Relaxed point defects in Sc2O3 (Pnma)

Each is one defect in a periodic cell, named by the atoms that it adds and removes. Nearby atoms may have rearranged, and its site needn't be the most stable one. Unless it was free, the lattice is the bulk crystal's, which may come from another functional.

F in place of one O atom (FO143Sc96, charge +1), relaxed in r2SCAN:
240
Lattice="-11.2252 -9.1469 0 11.2252 -9.1469 0 0 -9.1469 12.0669" pbc="T T T"
Sc -1.464 -16.008 0.577
Sc -7.078 -12.957 0.586
Sc -1.461 -12.961 0.586
Sc 4.147 -12.958 0.586
Sc -7.073 -9.911 0.585
Sc -1.467 -9.911 0.591
Sc 4.141 -9.91 0.579
Sc 9.762 -9.91 0.577
Sc -7.073 -6.858 0.585
Sc -1.467 -6.86 0.591
Sc 4.141 -6.859 0.578
Sc -1.461 -3.81 0.587
O 0.759 -16.006 0.767
O -4.851 -12.963 0.776
O 0.758 -12.961 0.78
O 6.374 -12.954 0.777
O -10.466 -9.911 0.768
O -4.855 -9.912 0.781
O 0.756 -9.911 0.778
O 6.366 -9.907 0.776
O -4.855 -6.858 0.781
O 0.756 -6.858 0.777
O 6.366 -6.863 0.775
O 0.759 -3.809 0.78
O -2.658 -14.49 1.282
O 2.945 -14.488 1.288
O -8.279 -11.428 1.288
O -2.664 -11.438 1.277
O 2.942 -11.434 1.268
O 8.568 -11.427 1.283
O -8.288 -8.384 1.258
O -2.669 -8.385 1.274
O 2.936 -8.384 1.257
O 8.56 -8.385 1.293
O -2.664 -5.333 1.278
O 2.942 -5.335 1.267
Sc 1.004 -17.532 2.304
Sc -4.626 -14.481 2.393
Sc 0.996 -14.486 2.409
Sc 6.605 -14.483 2.396
Sc -10.229 -11.43 2.409
Sc -4.62 -11.435 2.395
Sc 0.989 -11.434 2.394
Sc 6.6 -11.436 2.394
Sc -4.634 -8.385 2.401
Sc 0.982 -8.385 2.395
Sc 6.543 -8.384 2.385
Sc 0.989 -5.335 2.394
O -0.753 -19.02 2.667
O -0.753 -16.045 2.666
O 4.845 -16.011 2.655
O -6.37 -12.963 2.652
O -0.753 -12.972 2.657
O 4.855 -12.952 2.652
O -6.381 -9.903 2.655
O -0.76 -9.913 2.652
O 4.844 -9.899 2.651
O -0.76 -6.859 2.652
O 4.844 -6.868 2.651
O -0.753 -3.798 2.658
O 2.022 -19.014 3.402
O -3.584 -16.019 3.371
O 2.021 -16.049 3.402
O -9.175 -12.956 3.379
O -3.564 -12.962 3.376
O 2.05 -12.96 3.379
O 7.662 -12.956 3.376
O -3.57 -9.908 3.376
O 2.045 -9.907 3.375
O 7.641 -9.898 3.371
O -3.57 -6.863 3.376
O 2.045 -6.861 3.375
Sc -1.934 -17.532 3.545
Sc 3.778 -17.53 3.63
Sc -7.431 -14.486 3.635
Sc -1.812 -14.491 3.629
Sc 3.808 -14.472 3.632
Sc -7.417 -11.442 3.632
Sc -1.818 -11.439 3.629
Sc 3.794 -11.427 3.635
Sc 9.414 -11.427 3.628
Sc -1.823 -8.386 3.628
Sc 3.775 -8.383 3.64
Sc -1.817 -5.333 3.629
O 0.161 -20.563 4.758
F 0.142 -17.531 4.795
O -5.473 -14.486 4.755
O 0.161 -14.5 4.758
O 5.756 -14.478 4.755
O -5.47 -11.438 4.754
O 0.139 -11.434 4.752
O 5.753 -11.43 4.754
O -5.481 -8.384 4.769
O 0.135 -8.385 4.753
O 5.74 -8.384 4.767
O 0.139 -5.336 4.752
O -2.028 -19.019 5.229
O -2.028 -16.044 5.23
O -2.039 -12.973 5.245
O 9.187 -12.944 5.245
O -2.047 -9.914 5.246
O -2.048 -6.856 5.246
O 3.572 -19.072 5.255
O -7.666 -16.006 5.251
O 3.572 -15.991 5.256
O -7.659 -12.961 5.253
O 3.567 -12.956 5.253
O 3.56 -9.911 5.251
Sc -4.278 -16.008 5.445
Sc 6.96 -16.005 5.44
Sc -9.884 -12.974 5.441
Sc -4.263 -12.963 5.439
Sc 6.962 -12.952 5.439
Sc 1.341 -12.943 5.441
Sc -4.266 -9.91 5.44
Sc 1.338 -9.905 5.443
Sc 6.947 -9.907 5.444
Sc 1.338 -6.865 5.443
Sc 1.413 -19.111 5.497
Sc 1.413 -15.951 5.498
Sc -1.33 -20.573 6.609
Sc -6.954 -17.532 6.617
Sc 4.294 -17.532 6.615
Sc -6.954 -14.486 6.618
Sc -1.331 -14.49 6.61
Sc 4.294 -14.476 6.622
Sc 9.885 -14.479 6.615
Sc -6.932 -11.442 6.622
Sc -1.341 -11.436 6.614
Sc 4.271 -11.432 6.618
Sc -1.341 -8.384 6.613
Sc -1.402 -17.532 6.655
O 2.061 -20.581 6.81
O -3.574 -17.532 6.819
O 2.053 -17.531 6.782
O -9.179 -14.483 6.811
O -3.553 -14.496 6.802
O 2.061 -14.482 6.811
O 7.667 -14.476 6.805
O -3.559 -11.44 6.805
O 2.047 -11.434 6.811
O 7.673 -11.42 6.801
O -3.559 -8.385 6.806
O 2.047 -8.385 6.81
O -0.133 -22.099 7.295
O -5.751 -19.057 7.305
O 5.483 -19.058 7.305
O -0.122 -19.038 7.263
O -5.751 -16.007 7.305
O -0.122 -16.025 7.264
O 5.483 -16.007 7.305
O -5.74 -12.965 7.302
O -0.133 -12.964 7.295
O 5.486 -12.952 7.302
O -0.14 -9.911 7.301
O -0.14 -6.858 7.302
Sc 1.821 -22.11 8.435
Sc -3.8 -19.063 8.435
Sc -9.406 -16.004 8.423
Sc -3.8 -16.005 8.435
Sc 7.438 -16.01 8.424
Sc -3.791 -12.959 8.425
Sc 1.82 -12.95 8.435
Sc 7.435 -12.961 8.425
Sc -3.788 -9.911 8.424
Sc 1.819 -9.909 8.423
Sc 1.828 -19.053 8.462
Sc 1.828 -16.008 8.462
O -2.04 -20.574 8.68
O 3.571 -20.581 8.683
O -7.659 -17.531 8.685
O -2.047 -17.533 8.69
O 3.563 -17.531 8.674
O -7.659 -14.479 8.683
O -2.04 -14.491 8.681
O 3.571 -14.481 8.683
O 9.179 -14.481 8.683
O -2.046 -11.438 8.683
O 3.567 -11.436 8.683
O -2.046 -8.386 8.683
O 0.757 -23.626 9.406
O -4.852 -20.585 9.41
O 0.757 -20.574 9.403
O -4.854 -17.533 9.413
O 0.755 -17.531 9.406
O 6.376 -17.533 9.406
O -4.852 -14.481 9.411
O 0.757 -14.488 9.403
O 6.376 -14.486 9.406
O -4.849 -11.433 9.406
O 0.757 -11.435 9.407
O 0.759 -8.384 9.401
Sc -0.99 -22.105 9.665
Sc -6.602 -19.056 9.666
Sc -0.994 -19.06 9.683
Sc 4.633 -19.056 9.663
Sc -6.602 -16.007 9.665
Sc -0.994 -16.004 9.683
Sc 4.633 -16.006 9.663
Sc 10.238 -16.007 9.659
Sc -6.598 -12.959 9.668
Sc -0.99 -12.959 9.666
Sc 4.628 -12.957 9.668
Sc -0.988 -9.911 9.66
O -2.943 -22.106 10.79
O 2.664 -22.104 10.789
O -8.559 -19.061 10.784
O -2.945 -19.058 10.793
O 2.661 -19.055 10.778
O 8.284 -19.056 10.798
O -8.559 -16.002 10.783
O -2.945 -16.007 10.793
O 2.661 -16.007 10.777
O 8.284 -16.01 10.797
O -2.943 -12.958 10.791
O 2.664 -12.959 10.788
O -0.757 -23.63 11.283
O -6.372 -20.582 11.287
O -0.757 -20.582 11.283
O 4.853 -20.581 11.281
O -6.373 -17.532 11.287
O -0.759 -17.532 11.287
O 4.85 -17.532 11.277
O 10.469 -17.532 11.281
O -6.373 -14.482 11.287
O -0.757 -14.482 11.284
O 4.853 -14.483 11.28
O -0.757 -11.434 11.283
Sc -9.754 -17.532 11.44
Sc 1.461 -23.625 11.476
Sc -4.147 -20.583 11.478
Sc 1.463 -20.581 11.479
Sc 7.077 -20.581 11.473
Sc -4.149 -17.533 11.481
Sc 1.461 -17.531 11.483
Sc 7.076 -17.533 11.473
Sc -4.147 -14.482 11.478
Sc 1.463 -14.481 11.479
Sc 7.077 -14.484 11.472
Sc 1.461 -11.437 11.476

F in place of one O atom (FO71Sc48, charge +1), loosely relaxed in HSE06:
120
Lattice="5.6126 -9.1469 0 5.6126 9.1469 0 0 0 12.0669" pbc="T T T"
Sc 4.15 -3.81 0.598
Sc 4.146 -0.766 0.586
Sc 9.76 -0.761 0.595
Sc 4.146 2.289 0.586
Sc 9.759 2.283 0.595
Sc 4.151 5.335 0.598
O 6.373 -6.854 0.768
O 6.377 -3.808 0.781
O 0.761 -0.768 0.766
O 6.367 -0.76 0.779
O 6.367 2.284 0.78
O 6.378 5.332 0.781
O 2.932 0.761 1.232
O 2.958 -2.283 1.292
O 8.577 -2.282 1.292
O 8.571 0.761 1.306
O 2.958 3.807 1.29
O 8.578 3.805 1.293
Sc 1.024 0.761 2.292
Sc 6.634 -5.343 2.406
Sc 6.633 -2.293 2.385
Sc 6.544 0.761 2.382
Sc 6.633 3.816 2.386
Sc 6.632 6.866 2.405
O 4.863 -6.898 2.671
O 4.869 -3.825 2.661
O 4.839 -0.745 2.654
O 10.477 -0.726 2.672
O 4.838 2.269 2.654
O 4.869 5.345 2.661
O 7.671 -3.815 3.379
O 2.024 -0.714 3.397
O 7.637 -0.746 3.373
O 2.023 2.238 3.398
O 7.635 2.266 3.373
O 7.671 5.339 3.379
Sc 9.29 0.762 3.532
Sc 3.828 -5.347 3.642
Sc 3.832 -2.297 3.638
Sc 9.443 -2.277 3.641
Sc 3.775 0.761 3.646
Sc 3.828 3.82 3.638
F 5.764 -8.385 4.808
O 5.784 -5.351 4.76
O 5.765 -2.286 4.751
O 5.735 0.762 4.79
O 5.763 3.808 4.752
O 5.786 6.874 4.762
O 9.198 -0.725 5.227
O 9.198 2.248 5.226
O 3.579 -3.827 5.252
O 3.568 -0.787 5.257
O 3.569 2.308 5.258
O 3.579 5.352 5.251
Sc 6.962 -3.795 5.434
Sc 6.951 -0.758 5.439
Sc 6.95 2.283 5.438
Sc 6.961 5.315 5.434
Sc 7.027 -6.801 5.497
Sc 1.416 -0.821 5.497
Sc 4.284 -5.347 6.616
Sc 4.285 -2.296 6.631
Sc 4.289 0.761 6.623
Sc 4.286 3.82 6.63
Sc 4.285 6.87 6.616
Sc 9.822 0.762 6.659
O 7.673 -5.33 6.809
O 2.059 -2.295 6.809
O 7.667 -2.274 6.803
O 2.053 0.762 6.781
O 7.65 0.762 6.817
O 7.668 3.796 6.804
O 5.486 -6.88 7.254
O 5.482 -3.82 7.288
O 5.469 -0.767 7.309
O 5.468 2.29 7.309
O 5.483 5.343 7.288
O 5.486 8.404 7.255
Sc 7.41 -3.807 8.426
Sc 7.405 -0.765 8.424
Sc 7.405 2.288 8.424
Sc 7.41 5.329 8.426
Sc 1.808 -0.764 8.456
Sc 1.808 2.287 8.457
O 3.567 -5.342 8.686
O 3.566 -2.296 8.687
O 9.179 -2.281 8.685
O 3.556 0.762 8.681
O 9.172 0.763 8.693
O 3.565 3.82 8.687
O 6.362 -5.339 9.404
O 6.368 -2.289 9.41
O 0.747 0.761 9.398
O 6.368 0.762 9.413
O 6.367 3.812 9.41
O 6.363 6.862 9.404
Sc 4.592 -6.857 9.692
Sc 4.6 -3.814 9.684
Sc 4.606 -0.763 9.67
Sc 10.204 -0.766 9.691
Sc 4.607 2.287 9.67
Sc 4.599 5.337 9.683
O 2.657 -3.815 10.798
O 8.27 -3.809 10.798
O 2.646 -0.769 10.767
O 8.274 -0.761 10.809
O 2.646 2.293 10.766
O 8.274 2.285 10.81
O 4.849 -5.334 11.292
O 4.846 -2.285 11.287
O 4.844 0.762 11.282
O 10.465 0.761 11.289
O 4.846 3.808 11.288
O 4.849 6.858 11.291
Sc 1.468 0.762 11.44
Sc 7.069 -5.33 11.471
Sc 1.456 -2.295 11.471
Sc 7.072 -2.287 11.472
Sc 7.069 0.762 11.474
Sc 7.072 3.811 11.473

F in place of one O atom (FO71Sc48, atomic moments summing to 0.7 μB), relaxed in HSE06:
120
Lattice="5.6126 -9.1469 0 5.6126 9.1469 0 0 0 12.0669" pbc="T T T"
Sc 4.154 -3.814 0.6
Sc 4.15 -0.766 0.587
Sc 9.764 -0.764 0.595
Sc 4.15 2.291 0.587
Sc 9.763 2.288 0.595
Sc 4.154 5.334 0.6
O 6.373 -6.855 0.765
O 6.377 -3.807 0.778
O 0.76 -0.769 0.766
O 6.367 -0.76 0.78
O 6.368 2.283 0.78
O 6.377 5.331 0.778
O 2.931 0.762 1.231
O 2.956 -2.284 1.289
O 8.575 -2.283 1.291
O 8.571 0.762 1.303
O 2.954 3.807 1.289
O 8.574 3.806 1.293
Sc 1.016 0.761 2.292
Sc 6.618 -5.344 2.403
Sc 6.62 -2.294 2.387
Sc 6.541 0.761 2.384
Sc 6.617 3.817 2.386
Sc 6.621 6.866 2.403
O 4.868 -6.902 2.669
O 4.871 -3.822 2.657
O 4.84 -0.747 2.652
O 10.481 -0.723 2.67
O 4.839 2.269 2.652
O 4.871 5.346 2.658
O 7.675 -3.817 3.382
O 2.029 -0.716 3.403
O 7.642 -0.75 3.377
O 2.029 2.24 3.403
O 7.641 2.274 3.377
O 7.675 5.337 3.382
Sc 9.277 0.762 3.533
Sc 3.814 -5.346 3.635
Sc 3.815 -2.299 3.635
Sc 9.426 -2.278 3.636
Sc 3.766 0.761 3.648
Sc 3.816 3.822 3.634
F 5.764 -8.386 4.808
O 5.783 -5.351 4.762
O 5.761 -2.285 4.754
O 5.735 0.761 4.788
O 5.762 3.809 4.755
O 5.782 6.875 4.761
O 9.198 -0.726 5.23
O 9.199 2.25 5.229
O 3.578 -3.828 5.252
O 3.57 -0.785 5.261
O 3.57 2.308 5.26
O 3.578 5.35 5.252
Sc 6.963 -3.793 5.435
Sc 6.953 -0.759 5.439
Sc 6.953 2.281 5.439
Sc 6.963 5.319 5.434
Sc 7.03 -6.802 5.497
Sc 1.417 -0.822 5.496
Sc 4.282 -5.345 6.615
Sc 4.284 -2.301 6.63
Sc 4.287 0.762 6.623
Sc 4.284 3.822 6.629
Sc 4.283 6.868 6.614
Sc 9.82 0.762 6.659
O 7.673 -5.33 6.809
O 2.06 -2.294 6.81
O 7.667 -2.273 6.802
O 2.053 0.761 6.784
O 7.65 0.761 6.818
O 7.667 3.796 6.801
O 5.487 -6.879 7.253
O 5.485 -3.821 7.289
O 5.468 -0.767 7.308
O 5.469 2.291 7.308
O 5.485 5.343 7.289
O 5.486 8.403 7.253
Sc 7.425 -3.807 8.426
Sc 7.416 -0.766 8.428
Sc 7.417 2.289 8.427
Sc 7.425 5.33 8.426
Sc 1.82 -0.763 8.457
Sc 1.821 2.286 8.457
O 3.562 -5.345 8.681
O 3.562 -2.295 8.684
O 9.176 -2.278 8.68
O 3.554 0.761 8.679
O 9.167 0.762 8.69
O 3.561 3.819 8.683
O 6.361 -5.339 9.406
O 6.366 -2.29 9.414
O 0.744 0.762 9.402
O 6.367 0.762 9.416
O 6.366 3.813 9.413
O 6.361 6.86 9.407
Sc 4.604 -6.856 9.693
Sc 4.608 -3.815 9.682
Sc 4.619 -0.764 9.672
Sc 10.219 -0.766 9.693
Sc 4.618 2.288 9.67
Sc 4.608 5.338 9.682
O 2.657 -3.815 10.797
O 8.27 -3.809 10.797
O 2.648 -0.769 10.767
O 8.277 -0.761 10.811
O 2.647 2.292 10.767
O 8.276 2.284 10.811
O 4.849 -5.332 11.29
O 4.845 -2.287 11.289
O 4.843 0.762 11.283
O 10.463 0.762 11.292
O 4.846 3.809 11.288
O 4.848 6.855 11.291
Sc 1.464 0.761 11.441
Sc 7.065 -5.33 11.472
Sc 1.452 -2.292 11.471
Sc 7.068 -2.286 11.472
Sc 7.065 0.761 11.474
Sc 7.068 3.81 11.473
